Relaxed point defects in Ti4SiN2 (Cmcm)

Each is one defect in a periodic cell, named by the atoms that it adds and removes. Nearby atoms may have rearranged, and its site needn't be the most stable one. Unless it was free, the lattice is the bulk crystal's, which may come from another functional.

One interstitial He atom (HeN8Si4Ti16), relaxed in r2SCAN with the lattice free:
29
Lattice="-1.5743 -5.1103 0 3.1536 -0.0016 -10.6016 12.6145 -0.0063 -21.2032" pbc="T T T"
Ti 14.097 -0.731 -29.155
Ti 12.627 -2.662 -27.635
N 12.619 -3.704 -25.855
Si 12.62 -1.077 -23.851
Ti 11.041 -2.402 -22.33
N 9.465 -3.702 -21.854
Ti 7.894 -5.084 -21.198
Ti 11.042 -5.089 -21.218
N 11.047 -1.351 -20.545
Ti 9.474 -2.66 -20.074
Si 7.886 -3.929 -18.553
Ti 7.985 -0.759 -18.553
Ti 6.308 -2.718 -16.967
N 7.886 -1.358 -16.559
Ti 4.735 -5.085 -15.889
Ti 7.894 -5.084 -15.909
N 6.318 -3.716 -15.225
Ti 7.895 -2.406 -14.777
Si 6.313 -1.074 -13.256
Ti 6.315 -4.251 -13.247
Ti 4.742 -2.404 -11.729
N 3.164 -3.714 -11.28
N 4.732 -1.356 -9.946
Ti 3.155 -2.717 -9.539
Si 1.585 -4.006 -7.952
He 3.131 -1.666 -7.952
N 1.586 -1.346 -5.961
Ti 1.58 -2.398 -4.175
Ti 0.008 -4.248 -2.657
